Relaxed structures: amorphous As43S40Se17

A learned potential made each cell by melting and quenching, and DFT then relaxed it at 0 K.

A cell of the glass, with its volume free (As42S39Se17), relaxed in r2SCAN+rVV10:
98
Lattice="13.7977 0 0 0 13.7977 0 0 0 13.7977" pbc="T T T"
S 1.596 5.851 0.032
As 9.495 6.446 0.273
Se 8.474 9.621 0.478
Se 2.266 1.023 0.573
As 1.932 10.176 0.55
As 4.482 1.934 0.686
Se 7.184 5.803 0.668
S 11.055 1.085 0.827
S 3.793 11.47 0.782
S 0.616 12.01 1.08
S 7.992 13.228 1.121
As 10.374 10.915 1.313
As 8.907 1.489 1.426
S 4.164 4.071 1.394
As 1.778 4.281 1.41
S 12.379 4.879 1.777
S 11.914 9.284 1.802
S 5.451 8.715 1.983
As 6.782 10.548 1.975
As 2.487 12.883 2.017
As 10.118 5.01 2.201
As 0.506 7.475 2.44
As 7.072 7.28 2.611
As 12.164 0.938 2.776
Se 2.173 9.163 2.753
As 6.024 3.883 3.336
S 1.765 5.763 3.46
S 10.041 6.741 3.664
S 8.159 10.264 3.786
S 5.677 6.002 3.924
Se 10.931 12.925 3.871
S 11.029 2.474 4.04
As 11.846 9.421 4.144
Se 5.489 12.711 4.112
Se 0.832 2.72 4.417
S 13.258 7.677 4.452
As 9.307 1.102 4.59
S 13.429 10.876 4.806
S 4.638 3.073 4.962
Se 8.019 3.405 5.081
As 0.256 4.94 5.062
As 7.522 11.866 5.265
S 2.321 13.761 5.328
As 9.848 5.815 5.732
As 5.058 9.434 5.655
S 3.188 10.686 6.028
As 12.013 12.173 6.084
As 13.388 1.506 6.174
As 6.303 2.128 6.221
As 4.157 12.715 6.175
As 2.209 7.603 6.348
S 7.986 6.942 6.364
S 10.35 10.977 6.664
S 9.798 0.761 6.809
Se 1.828 5.304 6.914
S 6.569 10.613 6.911
S 11.14 7.257 7.013
As 1.89 1.302 7.149
Se 4.481 7.631 7.2
S 12.532 3.154 7.447
As 10.167 2.865 7.516
As 9.233 8.106 7.91
S 1.029 8.786 7.952
As 6.653 3.632 8.203
Se 1.665 13.166 8.557
Se 4.389 3.451 8.932
As 0.018 7.333 9.312
As 7.522 13.305 9.388
S 9.825 2.323 9.704
S 9.072 6.612 9.704
As 11.882 8.948 9.669
S 5.268 13.091 9.699
As 7.607 2.003 9.895
As 6.819 6.633 9.908
S 1.45 2.687 10.049
S 6.113 9.769 10.004
As 3.124 8.579 10.365
Se 13.062 10.934 10.36
S 12.744 0.74 10.505
As 1.231 0.49 10.651
As 13.059 2.971 10.679
Se 2.838 10.935 10.998
As 4.52 4.388 11.209
S 1.188 7.768 11.227
S 6.752 4.831 11.294
As 5.212 11.442 11.254
S 8.383 12.843 11.429
As 6.533 8.35 11.718
S 11.43 8.325 11.8
Se 4.632 2.112 12.048
Se 4.278 7.733 12.352
As 12.761 10.023 12.591
Se 10.148 4.566 12.742
S 13.28 3.016 12.947
As 7.016 0.1 12.957
S 11.201 11.563 13.114
S 8.059 2.121 13.22
As 12.522 5.121 13.29

A cell of the glass, with its volume free (As44S41Se17), relaxed in r2SCAN+rVV10:
102
Lattice="13.9325 0 0 0 13.9325 0 0 0 13.9325" pbc="T T T"
S 0.786 7.84 0.041
Se 8.027 9.883 0.24
As 10.231 10.901 0.205
S 4.908 2.002 0.309
S 10.879 2.773 0.789
Se 2.221 13.533 0.824
As 6.694 0.71 0.864
As 12.646 4.215 0.875
Se 3.995 9.511 0.884
As 13.378 9.529 0.853
S 2.594 4.176 1.075
S 5.44 5.691 1.193
Se 5.399 12.608 1.286
S 12.636 13.552 1.295
As 2.505 7.65 1.505
As 4.617 3.601 1.971
S 10.053 6.119 2.078
As 7.082 11.085 2.098
As 11.848 1.534 2.449
S 13.704 2.801 2.36
As 0.569 13.459 2.569
As 5.533 9.185 2.715
As 8.093 5.299 2.792
S 12.859 8.507 2.809
S 0.992 11.263 3.033
As 11.338 11.62 3.498
S 8.848 13.448 3.741
As 3.524 0.244 3.832
S 5.656 0.876 4.238
Se 2.701 2.51 4.235
As 8.952 3.361 4.211
As 10.473 6.603 4.297
As 13.293 10.229 4.253
S 4.405 10.312 4.325
S 8.204 6.752 4.565
S 9.942 10.178 4.593
S 10.811 4.388 4.886
Se 1.665 7.789 4.876
As 8.207 11.609 4.947
S 5.67 4.316 4.958
As 0.84 5.556 5.132
S 12.001 13.134 5.07
As 10.019 0.238 5.566
As 4.72 2.406 5.716
S 3.371 13.302 5.92
As 7.628 4.236 6.139
S 5.071 7.313 6.073
As 5.623 9.494 6.095
As 1.217 13.668 6.484
Se 2.606 4.99 6.721
S 13.108 5.799 6.691
As 2.972 7.394 6.908
S 9.011 12.616 6.864
S 12.66 2.202 7.014
S 0.981 11.453 6.971
Se 7.229 2.054 7.219
S 9.989 7.179 7.271
S 13.19 8.988 7.464
As 8.912 9.116 7.753
Se 4.168 10.354 7.789
As 12.816 11.204 7.85
As 10.633 2.838 7.993
As 13.62 3.998 8.046
Se 1.671 0.738 8.64
As 11.664 7.847 8.747
S 5.006 4.271 8.837
S 7.122 8.255 8.898
As 6.052 11.416 8.923
As 10.668 0.501 9.085
S 5.129 13.471 9.113
S 11.761 4.269 9.354
S 10.384 9.639 9.421
As 6.713 2.885 9.452
S 8.469 4.347 9.472
As 2.977 12.94 9.664
S 8.591 0.118 9.878
As 0.848 6.342 10.104
Se 3.163 7.046 10.171
Se 13.334 11.519 10.217
As 1.166 9.94 10.393
As 4.282 4.959 10.915
S 11.866 0.785 11.012
S 13.728 8.166 10.956
As 7.408 9.088 10.994
S 5.74 10.675 11.031
S 2.461 3.616 11.087
As 9.396 4.2 11.585
Se 3.099 0.152 11.748
As 8.591 1.192 11.858
S 9.697 6.435 11.9
S 6.195 7.462 12.003
S 10.135 11.857 12.084
As 1.19 5.07 12.261
Se 13.255 3.591 12.544
Se 1.822 10.735 12.596
As 10.625 0.025 12.71
As 1.112 13.06 12.67
S 7.022 13.771 12.719
Se 7.429 4.188 12.987
As 7.884 6.562 13.307
Se 11.407 8.905 13.473
As 3.533 5.94 13.913

A cell of the glass, with its volume free (As42S39Se17), relaxed in r2SCAN+rVV10:
98
Lattice="13.9007 0 0 0 13.9007 0 0 0 13.9007" pbc="T T T"
S 6.414 4.114 0.14
S 11.765 5.877 0.137
S 3.486 2.614 0.224
As 5.647 2.015 0.499
S 9.843 10.942 0.719
S 8.536 7.085 0.823
Se 11.382 2.337 1.223
As 13.69 6.142 1.282
As 13.749 1.857 1.359
S 1.83 11.377 1.448
Se 4.999 8.083 1.603
Se 2.536 13.523 1.677
S 12.918 7.995 2.379
Se 7.628 12.824 2.365
As 7.126 7.337 2.542
As 11.067 10.786 2.594
As 7.579 9.789 2.697
S 10.951 13.049 2.903
Se 5.704 2.108 2.998
S 3.195 5.116 3.001
As 8.201 2.006 3.165
S 0.241 3.136 3.182
As 2.53 2.91 3.323
As 5.195 13.439 3.436
S 2.468 9.168 3.766
S 9.49 9.763 3.936
As 9.124 5.256 3.989
As 4.493 8.231 3.988
Se 2.667 13.747 4.011
S 11.409 5.156 4.138
As 12.847 13.412 4.086
As 5.752 10.391 4.267
As 12.131 7.276 4.413
As 8.241 13.738 4.449
S 8.729 3.233 4.956
As 3.61 5.247 5.228
Se 0.378 6.512 5.255
Se 11.651 1.096 5.422
S 5.823 4.654 5.404
S 6.167 13.787 5.428
Se 12.911 11.472 5.537
S 2.804 3.133 5.573
S 8.821 6.507 5.858
As 2.052 9.676 5.946
As 6.541 6.68 6.177
As 10.559 11.585 6.24
Se 6.797 10.166 6.407
S 3.364 11.548 6.385
As 13.653 1.906 6.522
S 3.625 8.415 7
S 12.582 3.732 7.303
As 0.298 5.322 7.363
S 10.684 9.652 7.424
As 4.729 10.331 7.697
As 13.529 0.116 8.343
As 8.085 4.544 8.324
Se 10.393 12.908 8.273
S 6.628 6.306 8.42
S 10.015 2.235 8.451
S 0.023 8.613 8.529
As 12.588 6.783 8.624
S 5.9 13.133 8.713
Se 2.091 0.075 8.765
As 4.831 1.251 8.885
S 2.043 3.454 9.374
As 10.457 10.772 9.391
S 2.682 6.735 9.704
Se 6.797 2.994 9.794
As 8.566 1.275 9.907
Se 9.517 5.417 10.013
S 13.193 1.179 10.241
As 10.927 3.403 10.21
As 1.469 8.56 10.247
S 12.598 10.988 10.294
S 7.029 10.531 10.516
As 1.678 1.547 10.631
S 13.197 5.857 10.627
As 5.494 8.824 10.625
As 3.523 11.49 10.859
As 5.851 12.503 10.916
S 4.343 1.149 10.995
As 2.193 4.986 11.065
S 4.425 4.68 11.464
S 9.703 2.107 11.667
As 13.564 7.769 11.843
Se 6.741 7.256 11.949
As 11.456 11.919 12.017
S 9.959 8.579 12.107
Se 4.135 9.738 12.406
S 2.49 12.841 12.361
As 11.953 3.758 13.242
As 8.016 8.802 13.279
As 1.026 11.339 13.255
As 11.38 9.848 13.37
Se 13.098 12.91 13.446
S 0.256 3.307 13.47
S 1.061 7.157 13.513
As 4.261 4.798 13.689

A cell of the glass, with its volume free (As44S41Se17), relaxed in r2SCAN+rVV10:
102
Lattice="14.0077 0 0 0 14.0077 0 0 0 14.0077" pbc="T T T"
S 0.44 10.275 -0.001
Se 11.064 5.249 0.239
Se 10.752 1.815 0.554
As 6.726 9.554 0.657
S 6.925 13.709 0.742
S 2.575 0.916 0.787
S 13.485 13.308 0.776
As 3.235 5.808 0.953
S 1.636 4.227 1.299
S 2.012 7.66 1.506
As 9.431 8.364 1.525
As 8.718 2.211 1.75
S 4.534 11.754 1.651
S 8.504 10.457 1.77
As 11.501 12.889 1.798
As 3.172 2.688 2.082
S 11.843 10.628 2.387
As 6.183 6.463 2.56
As 6.184 12.917 2.774
As 0.412 13.139 2.815
As 13.981 10.571 2.906
S 8.863 0.396 3.178
Se 8.416 6.967 3.246
S 5.274 0.963 3.439
Se 9.89 3.592 3.38
S 12.178 6.217 3.365
S 6.173 4.388 3.47
As 13.387 4.312 3.722
S 12.433 13.727 3.72
S 2.034 2.081 3.964
As 13.974 7.456 3.984
Se 4.71 7.206 4.386
Se 5.046 10.602 4.609
S 1.023 5.568 4.716
As 3.546 0.543 4.809
As 9.768 1.68 4.861
As 9.363 11.873 4.996
As 4.724 4.93 5.166
S 13.606 10.707 5.306
S 8.726 9.746 5.554
As 1.64 11.862 5.748
Se 12.219 3.568 5.754
Se 12.838 8.635 5.827
S 7.898 2.302 6.013
S 7.471 12.687 6.018
Se 9.534 5.742 6.23
As 3.303 9.975 6.274
As 6.764 10.557 6.405
Se 10.861 12.539 6.739
Se 4.078 1.859 6.759
As 13.926 2.299 6.887
As 7.463 6.784 6.873
S 5.979 5.076 7.052
Se 1.826 7.176 7.528
S 1.164 12.907 7.621
As 13.798 5.88 7.709
As 5.13 13.932 7.808
As 8.798 1.527 7.907
S 4.182 10.774 8.077
S 0.891 3.94 8.184
S 12.391 1.347 8.286
As 10.561 5.08 8.306
As 9.524 11.47 8.478
Se 6.835 0.896 9.216
Se 8.857 3.585 9.301
As 7.84 6.598 9.398
S 10.062 6.959 9.444
Se 11.34 10.204 9.409
As 2.378 12.267 9.559
S 3.967 13.889 9.752
As 2.001 7.066 9.935
As 13.542 7.036 9.979
As 4.986 7.857 10.085
S 7.119 8.647 10.115
S 9.637 13.041 10.132
As 1.257 1.561 10.184
As 12.911 2.499 10.184
S 1.895 9.274 10.433
As 11.784 12.416 10.489
Se 5.423 4.501 10.565
S 1.017 13.491 11.048
As 3.982 9.9 11.122
S 13.141 5.436 11.502
S 12.053 1.104 11.733
S 1.83 2.82 11.982
As 6.511 2.951 12.044
As 10.057 4.567 12.146
As 5.182 6.338 12.115
As 12.997 10.049 12.245
As 10.018 2.002 12.303
S 3.014 5.905 12.681
S 11.518 11.688 12.661
As 3.5 1.509 12.813
S 11.521 8.383 12.785
S 6.567 10.881 12.824
S 3.71 9.367 13.324
Se 7.944 4.427 13.37
As 12.828 6.679 13.429
As 1.645 8.409 13.384
S 8.094 7.989 13.734
As 5.274 12.578 13.671
S 5.006 2.971 13.757

A cell of the glass, with its volume free (As42S39Se17), relaxed in r2SCAN+rVV10:
98
Lattice="13.8739 0 0 0 13.8739 0 0 0 13.8739" pbc="T T T"
S 6.741 10.427 0.22
S 7.342 13.805 0.188
Se 8.183 4.684 0.308
S 11.769 4.741 0.356
S 1.768 0.98 0.58
S 10.151 1.638 0.679
As 5.08 9.037 1.012
As 5.807 12.334 1.02
As 13.249 11.571 1.13
S 13.461 9.273 1.351
S 2.355 7.245 1.594
S 6.387 7.293 1.619
As 8.76 0.298 1.902
As 0.527 2.32 1.886
As 1.659 9.323 2.233
S 11.33 11.721 2.306
As 10.118 3.092 2.4
S 12.983 0.701 2.581
Se 7.829 2.311 2.943
S 3.927 3.012 2.899
S 13.446 5.85 2.978
S 8.171 11.275 3.229
Se 4.803 9.833 3.281
As 4.938 1.025 3.404
As 1.729 6.318 3.572
Se 2.794 13.816 3.825
Se 11.726 1.865 3.94
As 2.036 2.238 3.924
As 7.099 9.412 4.023
As 12.047 10.374 4.045
Se 10.06 7.44 4.517
Se 1.353 8.509 4.527
S 13.822 11.623 4.749
As 6.916 12.385 4.755
S 12.902 5.332 4.876
As 9.126 5.317 5.157
S 7.185 6.417 5.601
As 12.167 7.36 5.632
S 8.538 13.671 5.59
S 5.23 1.212 5.663
S 10.75 11.153 5.747
Se 4.083 6.936 5.944
S 6.877 10.465 6.027
As 7.394 1.753 6.063
As 5.526 4.997 6.136
As 12.36 12.689 6.259
S 0.308 2.593 6.634
As 3.08 11.474 6.802
As 2.315 3.607 6.928
S 10.949 3.123 6.969
As 9.924 5.124 7.564
S 11.605 6.592 7.686
As 13.654 11.2 7.761
Se 1.431 12.928 7.845
S 2.744 9.595 8.051
S 6.941 1.268 8.241
As 5.154 12.065 8.18
S 3.346 2.079 8.317
As 12.764 3.148 8.332
S 1.729 5.283 8.319
As 3.594 6.632 8.299
S 8.213 8.026 8.348
As 10.51 0.022 8.399
S 5.366 5.178 8.444
As 4.955 9.592 8.745
As 8.895 1.84 9.194
S 8.436 11.244 9.335
Se 12.516 0.947 9.367
As 9.605 9.292 9.595
S 12.631 11.278 9.844
S 4.114 12.909 9.968
As 3.435 3.219 10.23
As 7.154 7.277 10.268
As 9.862 12.637 10.466
Se 7.984 5.026 10.64
As 0.685 9.222 10.769
As 10.26 5.632 11.083
Se 4.863 9.679 11.11
Se 8.385 0.534 11.159
S 5.313 2.265 11.164
S 1.958 1.833 11.257
S 10.696 3.417 11.265
S 13.754 4.967 11.345
S 8.7 8.409 11.524
As 5.542 12.028 11.474
As 13.746 12.47 11.467
Se 2.144 7.569 11.835
Se 12.574 8.338 11.841
S 1.393 10.932 12.103
As 12.549 3.423 12.497
As 0.143 6.647 12.852
Se 11.921 11.911 13.037
As 2.284 2.801 13.235
Se 4.552 5.206 13.182
As 4.892 2.799 13.276
S 4.273 12.684 13.258
As 6.658 6.37 13.426
As 10.088 6.097 13.585

A cell of the glass, with its volume free (As44S41Se17), relaxed in r2SCAN+rVV10:
102
Lattice="14.1032 0 0 0 14.1032 0 0 0 14.1032" pbc="T T T"
As 6.226 0.892 0.195
As 9.566 3.81 0.262
S 5.11 6.619 0.283
As 12.409 11.549 0.496
As 11.223 0.649 0.632
As 7.356 6.503 0.704
Se 3.099 11.249 0.701
S 7.402 4.203 0.823
As 10.21 8.333 0.783
As 2.234 5.081 0.903
Se 0.197 6.399 1.085
As 1.513 13.038 1.085
S 12.254 9.387 1.163
S 9.433 1.825 1.404
As 13.415 3.397 1.507
S 1.563 3.046 1.591
S 10.664 5.113 1.813
Se 10.618 12.726 1.766
S 12.971 1.178 1.966
S 14.005 11.754 2.067
Se 5.504 0.173 2.37
As 4.894 6.104 2.503
S 6.94 7.098 2.852
S 6.941 11.292 3.127
S 2.227 13.868 3.052
S 3.435 7.692 3.21
As 7.646 13.494 3.167
As 10.275 3.946 3.736
S 9.92 9.025 3.683
As 3.054 11.943 4.008
S 6.849 3.295 4.159
As 11.767 10.252 4.196
Se 12.534 4.111 4.551
S 13.304 8.602 4.619
As 8.1 10.103 4.666
As 12.484 13.734 4.939
Se 9.375 5.775 5.024
S 10.674 0.999 5.219
Se 3.529 4.708 5.28
As 0.937 11.651 5.284
S 7.282 14.088 5.331
As 5.758 1.664 5.376
As 3.188 7.127 5.404
S 9.258 11.833 5.514
As 7.337 4.743 5.831
S 13.848 1.126 5.972
S 5.244 7.914 6.016
Se 4.073 12.815 5.992
As 12.027 2.462 6.313
As 10.905 10.601 6.511
As 1.801 9.823 6.725
As 13.553 8.945 6.84
As 8.589 3.036 7.064
As 1.942 4.327 7.077
Se 12.229 12.488 7.091
As 1.908 13.059 7.134
S 13.685 6.688 7.175
S 10.101 7.563 7.343
S 6.422 10.356 7.595
Se 6.458 2.072 7.67
S 2.957 2.493 7.917
As 10.777 5.445 7.937
As 4.958 8.677 8.149
S 1.811 11.245 8.504
S 5.602 5.282 8.579
S 2.577 5.94 8.582
S 8.219 12.903 8.653
S 8.963 4.393 8.848
As 6.847 7.153 8.811
As 11.108 8.397 9.174
S 10.806 0.647 9.343
As 0.417 6.318 9.265
S 13.776 2.636 9.405
As 6.845 11.349 9.567
As 10.234 12.541 9.603
As 13.735 0.366 9.709
Se 4.948 12.886 9.651
S 0.647 8.511 9.801
As 1.932 2.681 9.968
S 11.343 6.291 10.005
S 9.249 9.177 10.328
Se 1.997 0.343 10.51
As 5.147 5.187 10.807
As 6.342 0.106 11.09
Se 6.728 6.971 11.239
S 6.435 3.398 11.38
As 4.674 1.986 11.513
As 10.924 0.824 11.657
Se 3.697 9.432 11.777
S 13.079 0.108 11.86
As 1.382 8.653 11.972
Se 9.694 12.88 11.997
As 10.587 9.465 12.139
S 0.602 10.76 12.127
As 2.771 11.57 12.43
S 1.988 5.014 12.73
As 13.888 5.642 12.905
S 10.762 7.303 12.916
Se 5.975 12.923 13.077
Se 12.94 3.431 13.199
S 4.215 1.785 13.699
S 9.067 9.947 13.746
